Relaxed structures from a DFT study of an O vacancy near the interface of Hf0.5Zr0.5O2/SiO2 on Si(001)

They can include metastable forms and reference structures, such as a clean host or a free molecule. Learned potentials proposed many of the starting structures, and made any amorphous part.

A periodic cell (H4Hf17O129Si122Zr16), relaxed in r2SCAN:
288
Lattice="10.8885 0 0 0 10.8885 0 1.0861 -0.355 38.0228" pbc="T T T"
O 2.851 2.725 0.145
O 8.315 8.109 0.173
Si 4.028 3.852 0.297
Si 9.462 9.262 0.253
Si 1.592 1.723 0.418
Si 2.01 7.046 0.374
Si 7.195 6.962 0.438
Si 4.105 9.39 0.414
Si 7.513 1.79 0.576
Si 9.186 3.565 0.6
Si 0.241 8.14 1.535
Si 2.829 0.048 1.617
Si 8.488 0.01 1.715
Si 5.674 2.776 1.655
Si 3.028 5.462 1.727
Si 5.639 8.182 1.719
Si 8.301 5.384 1.764
Si 0.103 2.757 1.854
Si 4.271 1.375 2.98
Si 9.777 6.787 2.984
Si 1.529 9.524 2.996
Si 7.033 9.561 3.037
Si 6.932 4.106 3.149
Si 1.56 4.154 3.073
Si 4.35 6.804 3.124
Si 9.786 1.288 3.196
Si 5.632 0.02 4.38
Si 2.93 2.737 4.38
Si 8.351 2.706 4.437
Si 0.209 5.488 4.436
Si 2.917 8.187 4.384
Si 8.404 8.161 4.365
Si 5.651 5.466 4.531
Si 0.26 10.832 4.495
Si 1.609 1.37 5.793
Si 6.982 1.361 5.78
Si 4.255 4.082 5.803
Si 9.734 4.09 5.777
Si 1.568 6.843 5.78
Si 7.061 6.835 5.807
Si 4.287 9.541 5.766
Si 9.735 9.494 5.796
Si 8.364 -0.003 7.116
Si 0.216 2.729 7.137
Si 5.639 2.729 7.141
Si 2.911 5.472 7.136
Si 5.665 8.191 7.142
Si 2.955 0.018 7.165
Si 8.396 5.45 7.168
Si 0.208 8.159 7.166
Si 4.317 1.382 8.532
Si 9.718 1.362 8.482
Si 1.564 4.117 8.499
Si 7.001 4.083 8.504
Si 4.295 6.81 8.498
Si 9.747 6.809 8.545
Si 1.571 9.53 8.505
Si 7.029 9.549 8.512
Si 11.059 -0.018 9.839
Si 2.958 2.787 9.848
Si 5.697 0.029 9.88
Si 8.351 2.71 9.861
Si 5.65 5.448 9.87
Si 11.101 5.445 9.896
Si 2.953 8.183 9.866
Si 8.371 8.18 9.888
Si 1.563 1.384 11.088
Si 9.687 4.087 11.211
Si 1.588 6.825 11.231
Si 6.991 6.819 11.235
Si 4.354 9.541 11.21
Si 7.031 1.364 11.301
Si 4.32 4.11 11.286
Si 9.709 9.542 11.28
Si 2.968 0.09 12.42
Si 11.064 2.661 12.453
Si 2.969 5.521 12.622
Si 8.341 5.465 12.593
Si 5.682 8.188 12.645
Si 11.114 8.18 12.595
Si 8.335 -0.031 12.713
Si 5.682 2.736 12.675
Si 1.534 4.048 13.731
Si 1.67 9.614 13.77
Si 4.283 1.318 13.948
Si 9.735 6.822 13.949
Si 9.787 1.333 13.954
Si 7.015 4.128 14.054
Si 4.256 6.928 14.066
Si 7.005 9.489 14.171
Si 2.632 2.525 15.088
Si 10.943 5.192 15.092
Si 0.563 0.194 15.191
Si 8.732 2.978 15.219
Si 3.283 8.783 15.246
Si 5.852 5.778 15.335
Si 5.099 10.409 15.26
Si 8.245 7.856 15.478
O 1.574 1.401 15.634
O 9.85 4.094 15.705
O 7.066 6.774 15.791
H 0.847 5.824 16.17
O 3.069 3.336 16.429
O 8.183 2.209 16.555
O 11.209 10.265 16.597
H 5.375 -0.046 16.66
O 5.103 5.435 16.744
O 2.499 8.667 16.716
O 8.918 8.123 16.963
Si 1.295 9.379 17.567
O 6.486 3.599 17.915
Si 7.862 2.755 18.045
Si 2.594 3.398 17.975
O 10.03 5.94 17.997
O 1.07 3.999 18.083
Si 5.31 4.683 18.15
Si 9.79 7.531 18.209
O 11.232 8.264 18.252
O 9.231 3.503 18.537
O 2.67 1.919 18.599
O 3.827 4.229 18.66
Si 10.51 4.527 18.653
O 1.978 10.276 18.73
O 7.439 1.557 19.018
O 5.929 5.617 19.32
Si 2.07 0.78 19.559
O 9.006 7.772 19.639
O 11.452 1.282 19.928
O 6.639 10.131 20.02
O 10.754 4.793 20.223
Si 7.519 0.596 20.3
O 9.113 0.287 20.471
Si 6.382 5.251 20.834
O 2.937 0.618 20.91
Si 10.378 1.056 21.088
O 7.838 4.613 21.098
Si 9.215 8.047 21.23
Hf 5.999 8.855 21.356
O 5.302 4.202 21.477
O 6.37 6.726 21.532
O 10.408 8.999 21.558
O 7.077 1.259 21.697
O 3.275 5.796 21.712
Zr 9.743 4.514 21.837
O 10.03 2.45 21.916
O 4.145 8.282 21.94
O 9.356 6.651 22.105
O 7.879 8.638 22.057
O 2.871 3.177 22.206
Si 3.908 4.401 22.239
O 1.553 7.707 22.208
O 11.014 0.315 22.387
Si 3.027 7.217 22.426
O 5.398 10.33 22.627
Hf 3.164 1.081 22.82
O 11.318 4.829 23.187
Zr 0.687 9.259 23.159
O 2.577 10.009 23.329
Zr 7.606 6.688 23.371
Hf 6.587 0.9 23.592
O 4.905 1.99 23.636
O 1.601 1.849 23.775
O 3.852 4.631 23.898
O 6.477 5.059 23.851
Hf 10.44 1.585 23.989
O 8.418 2.016 24.048
O 8.874 4.915 23.975
O 3.352 7.232 24.1
O 5.888 7.662 24.092
Hf 1.864 3.857 24.224
Zr 4.439 9.242 24.183
O 11.49 7.863 24.735
O 10.628 -0.213 24.813
Zr 10.446 6.053 24.798
O 8.747 7.504 24.844
O 6.262 10.19 24.941
Hf 5.048 5.968 25.023
O 3.725 0.361 25.132
Zr 7.531 3.661 25.075
O 10.996 3.11 25.315
O 1.409 5.501 25.523
O 6.593 1.715 25.606
Zr 4.551 2.246 25.819
O 2.707 3.046 25.963
O 5.604 4.069 25.963
Hf 2.164 7.344 26.078
O 3.717 8.79 26.102
O 6.728 6.299 26.353
O 3.786 6.063 26.569
O 8.635 9.785 26.608
O 9.792 6.016 26.677
Zr 6.828 -0.216 26.829
Hf 8.311 7.619 26.845
O 1.467 0.817 26.935
O 1.27 9.147 26.946
Hf 10.537 10.477 26.863
O 8.007 3.768 26.991
Zr 3.029 10.494 26.989
O 9.941 1.507 27.151
Hf 0.92 2.75 27.217
O 4.732 0.888 27.424
O 6.522 8.807 27.609
Zr 6.498 4.951 27.934
O 1.909 6.893 28.117
O 9.963 7.941 28.122
O 7.301 1.167 28.272
O 10.395 3.958 28.314
O 4.916 3.632 28.442
O 2.246 3.758 28.404
Hf 8.882 2.543 28.497
Zr 3.353 5.475 28.563
O 8.009 6.213 28.61
Hf 9.94 5.895 28.843
O 5.219 6.395 28.92
O 2.766 9.73 28.972
O 10.603 10.354 28.956
Zr 11.715 8.529 29.072
Zr 5.611 1.903 29.282
O 0.891 1.87 29.453
O 7.289 3.513 29.517
Hf 5.811 8.326 29.455
O 5.44 10.469 29.721
O 3.745 1.506 29.985
O 11.088 6.924 30.209
Hf 2.34 2.951 30.3
O 9.238 1.954 30.411
O 7.429 8.231 30.435
O 2.951 5.054 30.456
Hf 3.648 10.347 30.608
Zr 10.9 0.483 30.701
O 9.449 4.748 30.885
O 4.432 8.447 30.935
O 0.892 9.368 30.991
O 5.816 2.633 31.351
Zr 7.9 3.254 31.52
O 1.983 0.832 31.702
O 0.995 3.717 31.681
Si 7.715 8.386 32.021
Si 10.542 4.538 32.055
O 3.421 3.316 32.208
O 2.42 7.214 32.336
O 9.191 7.859 32.288
Hf 11.186 7.866 32.25
O 9.848 0.123 32.387
O 7.443 9.931 32.416
Si 4.798 2.611 32.629
Zr 2.521 5.187 32.559
O 7.751 1.693 32.707
O 11.215 5.825 32.748
O 6.505 7.538 32.786
O 3.277 9.804 32.762
O 4.747 5.884 32.93
Si 8.37 0.234 33.024
O 4.308 1.095 32.975
Si 6.484 5.766 32.976
Hf 4.164 7.879 33.007
Si 2.798 0.431 33.083
O 9.732 3.602 33.156
O 5.426 3.326 33.951
O 11.22 8.759 34.014
O 1.974 0.734 34.406
O 2.458 5.198 34.521
O 7.298 5.784 34.457
O 8.225 0.072 34.644
Si 9.993 3.427 34.816
O 3.508 7.587 34.874
O 11.513 2.839 35.124
O 8.784 2.51 35.337
O 9.314 7.452 35.299
O 3.484 2.536 35.423
O 9.695 4.901 35.389
Si 10.79 8.155 35.44
Si 1.965 1.925 35.52
Si 5.105 2.812 35.482
Si 8.521 6.048 35.496
Si 2.501 6.47 35.522
O 6.193 1.589 35.633
Si 7.801 1.252 35.662
O 11.893 7.031 35.804
O 5.43 3.826 36.717
O 10.815 9.237 36.684
O 1.865 1.254 36.993
O 2.902 5.894 36.99
O 7.864 6.015 36.991
O 8.162 0.784 37.153
H 5.834 9.612 37.226
H 10.763 3.606 37.287
O 4.101 7.906 37.965

A periodic cell (H4Hf17O129Si122Zr16, charge +2), relaxed in r2SCAN:
288
Lattice="10.8885 0 0 0 10.8885 0 1.0861 -0.355 38.0228" pbc="T T T"
O 2.882 2.641 0.093
O 8.354 8.081 0.178
Si 4.051 3.769 0.315
Si 9.552 9.175 0.311
Si 1.628 1.637 0.411
Si 4.073 9.249 0.403
Si 1.985 6.905 0.486
Si 7.258 6.934 0.537
Si 7.521 1.695 0.575
Si 9.197 3.483 0.586
Si 0.258 8.039 1.631
Si 2.849 10.841 1.608
Si 5.698 2.692 1.665
Si 5.644 8.12 1.744
Si 8.53 10.828 1.72
Si 0.13 2.683 1.834
Si 8.346 5.303 1.793
Si 3.069 5.353 1.79
Si 4.289 1.288 2.981
Si 1.564 9.456 3.03
Si 7.056 9.5 3.045
Si 1.572 4.059 3.098
Si 9.791 6.694 3.05
Si 9.815 1.228 3.199
Si 6.954 4.03 3.16
Si 4.382 6.73 3.159
Si 2.949 2.647 4.392
Si 8.379 2.639 4.448
Si 2.948 8.118 4.412
Si 8.411 8.092 4.389
Si 5.659 10.844 4.392
Si 0.241 5.403 4.474
Si 0.28 10.77 4.508
Si 5.684 5.392 4.554
Si 1.628 1.299 5.813
Si 7.006 1.3 5.79
Si 4.272 4.009 5.808
Si 9.754 4.018 5.802
Si 1.594 6.777 5.801
Si 7.079 6.768 5.833
Si 9.752 9.432 5.804
Si 4.317 9.478 5.784
Si 8.385 -0.063 7.125
Si 5.661 2.669 7.148
Si 2.938 5.406 7.149
Si 2.98 -0.046 7.179
Si 0.24 2.662 7.155
Si 8.42 5.388 7.186
Si 0.227 8.099 7.174
Si 5.687 8.129 7.162
Si 4.338 1.327 8.539
Si 9.737 1.301 8.494
Si 7.018 4.026 8.512
Si 1.585 4.059 8.511
Si 4.314 6.751 8.51
Si 1.59 9.471 8.513
Si 7.051 9.494 8.523
Si 9.768 6.755 8.556
Si 11.081 -0.074 9.846
Si 5.718 -0.021 9.885
Si 2.98 2.734 9.857
Si 8.37 2.656 9.866
Si 5.672 5.395 9.878
Si 11.124 5.395 9.903
Si 2.971 8.128 9.871
Si 8.394 8.13 9.897
Si 1.582 1.333 11.092
Si 9.702 4.04 11.21
Si 1.606 6.778 11.237
Si 7.008 6.773 11.238
Si 4.369 9.496 11.207
Si 7.05 1.317 11.305
Si 4.34 4.061 11.292
Si 9.73 9.494 11.288
Si 2.988 0.044 12.425
Si 11.081 2.616 12.447
Si 8.36 5.423 12.591
Si 2.99 5.479 12.621
Si 11.136 8.137 12.601
Si 5.697 8.15 12.637
Si 8.355 -0.072 12.715
Si 5.705 2.692 12.678
Si 1.548 4.008 13.72
Si 1.684 9.577 13.78
Si 4.303 1.279 13.949
Si 9.751 6.783 13.947
Si 9.803 1.299 13.953
Si 7.031 4.095 14.054
Si 4.267 6.902 14.057
Si 7.015 9.454 14.16
Si 2.648 2.492 15.073
Si 10.964 5.157 15.083
Si 0.581 0.171 15.19
Si 8.756 2.955 15.21
Si 5.867 5.761 15.313
Si 3.3 8.753 15.254
Si 5.117 10.372 15.263
Si 8.252 7.829 15.458
O 1.596 1.373 15.645
O 9.878 4.061 15.723
O 7.085 6.739 15.801
H 0.875 5.789 16.159
O 3.085 3.324 16.409
O 8.204 2.197 16.559
O 11.221 10.249 16.605
H 5.402 -0.086 16.665
O 5.086 5.443 16.719
O 2.523 8.654 16.739
O 8.925 8.126 16.947
Si 1.307 9.363 17.565
Si 2.61 3.392 17.945
O 6.515 3.647 17.896
Si 7.87 2.777 18.021
O 10.03 5.938 17.975
O 1.085 3.99 18.082
Si 5.305 4.695 18.114
Si 9.797 7.531 18.177
O 11.24 8.253 18.264
O 2.685 1.914 18.581
O 9.238 3.505 18.562
O 3.836 4.219 18.65
Si 10.521 4.527 18.612
O 1.964 10.265 18.753
O 7.411 1.606 19.018
O 5.902 5.638 19.304
Si 2.057 0.79 19.527
O 9.005 7.764 19.622
O 11.444 1.325 19.895
O 6.63 10.17 19.999
O 10.758 4.823 20.196
Si 7.504 0.638 20.277
O 9.095 0.334 20.473
Si 6.331 5.276 20.811
O 2.903 0.655 20.908
Si 10.372 1.108 21.05
O 7.798 4.684 21.141
Si 9.192 8.071 21.197
Hf 5.966 8.875 21.287
O 5.261 4.223 21.474
O 6.286 6.748 21.524
O 10.344 9.066 21.557
O 7.053 1.294 21.683
O 3.24 5.839 21.712
Zr 9.73 4.568 21.774
O 10.012 2.495 21.902
O 4.111 8.333 21.966
O 7.829 8.632 22.01
O 9.355 6.694 22.11
O 2.809 3.234 22.207
Si 3.868 4.439 22.224
O 1.512 7.762 22.18
O 11.033 0.383 22.357
Si 2.981 7.263 22.408
O 5.425 10.325 22.608
Hf 3.092 1.141 22.794
Zr 11.535 9.316 23.118
O 11.277 4.904 23.178
Zr 7.556 6.703 23.304
O 2.546 10.057 23.325
Hf 6.553 0.933 23.551
O 4.875 2.025 23.593
O 1.554 1.927 23.795
Hf 10.4 1.65 23.937
O 3.817 4.66 23.897
O 6.423 5.09 23.853
O 8.373 2.067 24.03
O 8.827 4.96 23.972
O 3.291 7.269 24.094
O 5.845 7.683 24.092
Zr 4.409 9.264 24.125
Hf 1.815 3.929 24.205
O 11.433 7.913 24.702
O 10.572 -0.15 24.773
Zr 10.39 6.111 24.761
O 8.687 7.555 24.795
Zr 7.494 3.711 25.028
Hf 4.995 6.017 25.012
O 6.167 10.241 24.961
O 3.644 0.47 25.096
O 10.938 3.196 25.297
O 1.335 5.566 25.537
O 6.547 1.766 25.592
Zr 4.503 2.314 25.746
O 2.66 3.13 25.975
O 5.571 4.131 25.985
Hf 2.103 7.424 26.033
O 3.666 8.87 26.08
O 6.671 6.387 26.355
O 8.57 9.887 26.547
O 3.718 6.137 26.563
O 9.7 6.1 26.674
Zr 6.755 -0.13 26.808
Hf 8.255 7.718 26.768
Hf 10.479 10.553 26.806
O 1.373 0.919 26.886
O 1.196 9.223 26.891
Zr 2.946 10.597 26.891
O 7.979 3.86 26.964
O 9.884 1.592 27.102
Hf 0.872 2.848 27.162
O 4.67 0.977 27.405
O 6.572 8.862 27.657
Zr 6.456 5.032 27.897
O 1.821 6.994 28.106
O 9.889 8.042 28.097
O 7.228 1.257 28.259
O 10.331 4.036 28.341
Hf 8.828 2.624 28.404
O 2.173 3.864 28.421
O 4.861 3.761 28.462
Zr 3.261 5.589 28.543
O 7.897 6.39 28.676
Hf 9.834 5.988 28.79
O 5.155 6.444 28.851
O 2.513 10.027 28.902
O 10.534 10.433 28.934
Zr 11.625 8.6 29.043
Zr 5.585 2.081 29.238
Hf 5.762 8.295 29.393
O 0.856 1.941 29.526
O 7.272 3.593 29.482
O 5.396 10.395 29.709
O 3.742 1.635 29.957
O 10.923 6.98 30.212
Hf 2.306 3.06 30.292
O 9.16 1.93 30.359
O 3.95 8.354 30.379
Hf 3.563 10.51 30.432
O 2.917 5.2 30.484
Zr 10.895 0.482 30.691
O 9.329 4.766 31.005
O 11.634 9.363 31.006
O 6.479 7.872 31.171
O 5.845 2.77 31.355
Zr 7.999 3.11 31.451
O 2.023 0.806 31.685
O 0.965 3.824 31.683
Si 10.48 4.564 32.118
O 3.427 3.429 32.183
Hf 4.211 7.947 32.284
Hf 10.901 7.904 32.252
O 7.372 10.012 32.281
O 9.806 0.12 32.364
O 2.387 7.284 32.428
O 8.867 7.836 32.42
Si 7.375 8.414 32.429
Si 4.808 2.727 32.63
Zr 2.421 5.255 32.576
O 3.489 9.836 32.57
O 7.726 1.682 32.745
O 11.127 5.879 32.805
O 4.348 1.192 32.932
O 4.885 6.087 32.909
Si 8.332 0.217 33.019
Si 2.906 0.432 33.03
O 9.75 3.51 33.155
O 6.203 8.082 33.618
O 5.437 3.407 33.968
O 11.153 8.765 33.98
Si 5.747 6.574 34.256
O 2.081 0.614 34.372
O 2.66 5.136 34.51
O 8.15 -0.07 34.611
O 7.224 5.978 34.644
Si 10.014 3.266 34.821
O 11.563 2.733 35.065
O 8.86 2.285 35.301
O 4.494 6.834 35.289
O 3.512 2.478 35.377
O 9.588 4.72 35.363
O 9.698 7.208 35.396
Si 2.019 1.816 35.502
Si 5.126 2.781 35.478
O 1.686 7.339 35.519
Si 11.109 8.088 35.452
O 6.207 1.552 35.567
Si 8.623 6.007 35.616
Si 2.918 6.277 35.625
Si 7.785 1.116 35.666
O 5.444 3.784 36.716
O 11.042 9.081 36.739
O 1.911 1.15 36.962
O 2.816 5.685 37.114
O 7.939 5.99 37.068
O 8.118 0.665 37.157
H 5.772 9.421 37.172
H 10.76 3.521 37.26
O 4.053 7.753 37.973

A periodic cell (H4Hf17O129Si122Zr16, charge +2), relaxed in r2SCAN:
288
Lattice="10.8885 0 0 0 10.8885 0 1.0861 -0.355 38.0228" pbc="T T T"
O 2.841 2.742 0.195
O 8.314 8.119 0.222
Si 9.46 9.268 0.226
Si 4.023 3.864 0.27
Si 2.01 7.045 0.338
Si 1.582 1.731 0.398
Si 7.194 6.962 0.416
Si 4.109 9.4 0.389
Si 7.514 1.799 0.542
Si 9.194 3.578 0.574
Si 0.244 8.145 1.539
Si 2.832 0.056 1.614
Si 8.484 0.021 1.713
Si 5.676 2.783 1.655
Si 3.023 5.469 1.731
Si 5.638 8.191 1.716
Si 8.307 5.384 1.765
Si 0.093 2.764 1.857
Si 4.271 1.383 2.965
Si 9.778 6.792 2.969
Si 1.529 9.534 2.983
Si 7.033 9.566 3.021
Si 6.931 4.112 3.141
Si 1.558 4.157 3.058
Si 4.345 6.815 3.111
Si 9.778 1.297 3.189
Si 5.633 0.028 4.382
Si 2.929 2.741 4.386
Si 8.347 2.715 4.449
Si 0.204 5.49 4.44
Si 2.913 8.198 4.392
Si 8.403 8.165 4.369
Si 5.644 5.472 4.531
Si 0.256 10.837 4.496
Si 1.602 1.374 5.787
Si 6.979 1.365 5.779
Si 4.253 4.087 5.798
Si 9.732 4.096 5.777
Si 1.565 6.845 5.773
Si 7.055 6.838 5.799
Si 9.734 9.498 5.79
Si 4.286 9.551 5.759
Si 8.361 -0.002 7.127
Si 0.213 2.732 7.148
Si 2.908 5.474 7.147
Si 5.661 8.195 7.15
Si 2.951 0.022 7.174
Si 5.636 2.733 7.152
Si 8.389 5.454 7.178
Si 11.092 8.161 7.174
Si 4.311 1.385 8.532
Si 9.713 1.365 8.484
Si 1.561 4.119 8.502
Si 6.998 4.087 8.507
Si 4.293 6.814 8.497
Si 9.74 6.813 8.544
Si 1.569 9.532 8.504
Si 7.025 9.549 8.513
Si 5.691 0.031 9.893
Si 11.054 -0.017 9.852
Si 8.346 2.71 9.88
Si 2.952 2.788 9.866
Si 11.096 5.449 9.908
Si 5.646 5.451 9.886
Si 2.949 8.185 9.878
Si 8.365 8.18 9.904
Si 1.559 1.38 11.095
Si 9.682 4.091 11.215
Si 1.583 6.828 11.233
Si 6.986 6.819 11.245
Si 4.353 9.537 11.213
Si 7.023 1.363 11.309
Si 4.316 4.11 11.295
Si 9.703 9.542 11.286
Si 2.963 0.088 12.444
Si 11.06 2.659 12.476
Si 2.962 5.523 12.636
Si 8.335 5.461 12.62
Si 11.107 8.176 12.612
Si 8.326 -0.035 12.73
Si 5.677 2.736 12.696
Si 5.679 8.189 12.667
Si 1.527 4.055 13.738
Si 1.665 9.605 13.776
Si 4.279 1.317 13.963
Si 9.782 1.325 13.957
Si 9.733 6.819 13.961
Si 7.008 4.123 14.07
Si 4.244 6.933 14.071
Si 6.999 9.49 14.185
Si 2.623 2.535 15.112
Si 10.944 5.193 15.123
Si 0.556 0.185 15.218
Si 8.727 2.963 15.252
Si 3.274 8.785 15.276
Si 5.099 10.417 15.288
Si 5.837 5.778 15.366
Si 8.247 7.854 15.507
O 1.561 1.402 15.616
O 9.85 4.085 15.691
O 7.061 6.772 15.774
H 0.857 5.826 16.19
O 3.053 3.346 16.437
O 8.183 2.187 16.568
O 11.209 10.25 16.604
H 5.389 -0.035 16.682
O 2.489 8.659 16.725
O 5.075 5.455 16.755
O 8.919 8.121 16.971
Si 1.289 9.37 17.602
O 6.489 3.623 17.849
Si 2.583 3.396 17.999
O 10.023 5.93 17.975
Si 7.846 2.759 18.062
O 1.061 4 18.079
Si 5.306 4.684 18.163
Si 9.783 7.515 18.233
O 11.226 8.247 18.255
O 9.226 3.501 18.522
O 2.661 1.905 18.583
O 3.826 4.22 18.663
Si 10.501 4.527 18.671
O 1.979 10.276 18.736
O 7.381 1.584 19.033
O 5.937 5.61 19.319
Si 2.071 0.781 19.579
O 8.989 7.757 19.64
O 11.454 1.284 19.928
O 6.63 10.131 20.01
O 10.746 4.809 20.226
Si 7.506 0.595 20.303
O 9.108 0.308 20.417
Si 6.385 5.256 20.845
O 2.947 0.62 20.913
Si 10.363 1.061 21.08
O 7.839 4.609 21.084
Si 9.209 8.051 21.235
Hf 5.992 8.866 21.368
O 5.3 4.206 21.473
O 6.376 6.736 21.524
O 10.414 8.999 21.52
O 7.088 1.246 21.707
O 3.272 5.795 21.704
O 10.02 2.457 21.9
Zr 9.734 4.517 21.854
O 4.138 8.282 21.922
O 9.348 6.657 22.105
O 7.879 8.653 22.057
O 2.874 3.175 22.203
Si 3.906 4.402 22.238
O 1.548 7.708 22.195
O 10.977 0.31 22.381
Si 3.022 7.218 22.416
O 5.379 10.342 22.629
Hf 3.17 1.082 22.835
Zr 0.68 9.256 23.145
O 11.316 4.834 23.181
O 2.564 10.01 23.32
Zr 7.601 6.702 23.38
Hf 6.583 0.9 23.604
O 4.908 2.001 23.642
O 1.589 1.849 23.761
O 6.474 5.068 23.843
O 3.847 4.636 23.895
Hf 10.431 1.582 23.988
O 8.412 2.024 24.044
O 8.871 4.918 23.966
O 3.347 7.237 24.09
O 5.881 7.672 24.081
Hf 1.859 3.857 24.218
Zr 4.425 9.245 24.182
O 11.486 7.862 24.723
O 10.623 -0.213 24.809
Zr 10.444 6.054 24.798
O 8.749 7.51 24.844
O 6.251 10.191 24.942
Hf 5.041 5.974 25.016
O 3.713 0.369 25.117
Zr 7.524 3.665 25.069
O 10.99 3.116 25.306
O 1.405 5.502 25.52
O 6.59 1.716 25.612
Zr 4.549 2.255 25.822
O 2.699 3.046 25.956
O 5.599 4.075 25.955
Hf 2.156 7.347 26.07
O 3.709 8.795 26.097
O 6.724 6.301 26.344
O 3.781 6.069 26.564
O 8.626 9.787 26.605
O 9.786 6.015 26.675
Zr 6.818 -0.22 26.831
Hf 8.303 7.623 26.843
O 1.456 0.822 26.934
O 1.26 9.149 26.938
Hf 10.528 10.479 26.854
O 8 3.769 26.988
Zr 3.018 10.5 26.978
O 9.933 1.511 27.141
Hf 0.909 2.755 27.204
O 4.722 0.886 27.42
O 6.52 8.799 27.608
Zr 6.489 4.953 27.925
O 1.894 6.889 28.11
O 9.956 7.941 28.12
O 7.292 1.163 28.273
O 10.386 3.957 28.315
O 4.906 3.624 28.426
O 2.237 3.755 28.401
Hf 8.871 2.543 28.484
Zr 3.341 5.476 28.548
O 8.001 6.212 28.607
Hf 9.932 5.896 28.833
O 5.209 6.39 28.917
O 2.756 9.726 28.959
O 10.596 10.355 28.952
Zr 11.708 8.53 29.058
Zr 5.601 1.901 29.269
Hf 5.807 8.318 29.449
O 0.879 1.869 29.46
O 7.277 3.512 29.51
O 5.425 10.455 29.709
O 3.739 1.501 29.99
O 11.074 6.929 30.212
Hf 2.333 2.947 30.292
O 9.22 1.952 30.41
O 7.424 8.227 30.437
O 2.943 5.057 30.451
Hf 3.635 10.339 30.593
Zr 10.893 0.48 30.692
O 9.438 4.743 30.893
O 4.423 8.439 30.934
O 0.897 9.37 30.984
O 5.816 2.619 31.348
Zr 7.898 3.245 31.5
O 1.979 0.833 31.707
O 0.994 3.723 31.681
Si 7.706 8.393 32.021
Si 10.54 4.539 32.053
O 3.419 3.319 32.203
Hf 11.174 7.863 32.222
O 2.411 7.219 32.337
O 9.18 7.87 32.306
O 9.844 0.12 32.388
O 7.429 9.94 32.414
Zr 2.516 5.193 32.534
Si 4.794 2.61 32.617
O 7.753 1.706 32.732
O 11.206 5.827 32.751
O 6.496 7.545 32.792
O 3.281 9.808 32.765
O 4.737 5.887 32.929
Si 8.365 0.238 33.014
O 4.302 1.107 33.007
Si 6.473 5.773 32.961
Hf 4.16 7.885 32.989
Si 2.797 0.432 33.078
O 9.741 3.599 33.165
O 5.42 3.334 33.945
O 11.233 8.746 34.009
O 1.975 0.735 34.41
O 2.442 5.19 34.516
O 7.29 5.786 34.459
O 8.226 0.066 34.644
Si 9.993 3.429 34.809
O 3.506 7.589 34.88
O 11.511 2.845 35.149
O 9.316 7.451 35.324
O 8.798 2.509 35.367
O 9.692 4.897 35.405
Si 10.799 8.145 35.421
Si 1.963 1.93 35.505
O 3.484 2.537 35.458
Si 5.103 2.814 35.459
Si 8.519 6.045 35.476
Si 2.498 6.468 35.494
Si 7.801 1.254 35.64
O 6.195 1.602 35.646
O 11.9 7.037 35.841
O 5.423 3.829 36.712
O 10.809 9.239 36.676
O 1.858 1.26 36.995
O 2.91 5.885 36.978
O 7.864 6.015 36.99
O 8.145 0.776 37.15
H 5.834 9.62 37.202
H 10.806 3.65 37.288
O 4.101 7.912 37.98
